Relaxed crystal structures

Cu5Sc6VO13 (Pmm2), relaxed in r2SCAN+U:
{"group": "Pmm2", "cell": {"a": 3.229, "b": 34.574, "c": 5.602}, "sites": [["Cu", "1a", 0, 0, 0], ["Cu", "1c", 0.5, 0, 0.4995], ["Cu", "2g", 0, 0.1647, 0.3339], ["Cu", "2g", 0, 0.3294, 0.67], ["Cu", "2h", 0.5, 0.1646, 0.8325], ["Cu", "2h", 0.5, 0.3293, 0.1634], ["Sc", "2g", 0, 0.0823, 0.6665], ["Sc", "2g", 0, 0.2469, 0.9999], ["Sc", "2g", 0, 0.4111, 0.3337], ["Sc", "2h", 0.5, 0.0823, 0.1665], ["Sc", "2h", 0.5, 0.2471, 0.5], ["Sc", "2h", 0.5, 0.4122, 0.8329], ["V", "1b", 0, 0.5, 0.0077], ["V", "1d", 0.5, 0.5, 0.4979], ["O", "1b", 0, 0.5, 0.3318], ["O", "1d", 0.5, 0.5, 0.833], ["O", "2g", 0, 0.0531, 0.9998], ["O", "2g", 0, 0.1116, 0.3333], ["O", "2g", 0, 0.2178, 0.3336], ["O", "2g", 0, 0.2763, 0.6671], ["O", "2g", 0, 0.3826, 0.6683], ["O", "2g", 0, 0.4416, 0.0015], ["O", "2h", 0.5, 0.0531, 0.4996], ["O", "2h", 0.5, 0.1115, 0.8331], ["O", "2h", 0.5, 0.2178, 0.8328], ["O", "2h", 0.5, 0.2762, 0.1663], ["O", "2h", 0.5, 0.3824, 0.1648], ["O", "2h", 0.5, 0.441, 0.4986]]}

Cu5FeSc4Al2O13 (P-6m2), relaxed in r2SCAN+U:
{"group": "P-6m2", "cell": {"a": 3.134, "c": 34.569}, "sites": [["Fe", "1a", 0, 0, 0], ["O", "1c", "1/3", "2/3", 0], ["O", "2g", 0, 0, 0.0599], ["Al", "2h", "1/3", "2/3", 0.086], ["O", "2i", "2/3", "1/3", 0.1116], ["Cu", "2i", "2/3", "1/3", 0.1654], ["O", "2i", "2/3", "1/3", 0.2186], ["Sc", "2g", 0, 0, 0.249], ["O", "2h", "1/3", "2/3", 0.2794], ["Cu", "2h", "1/3", "2/3", 0.3327], ["O", "2h", "1/3", "2/3", 0.3859], ["Sc", "2i", "2/3", "1/3", 0.4164], ["O", "2g", 0, 0, 0.4467], ["Cu", "1b", 0, 0, 0.5]]}
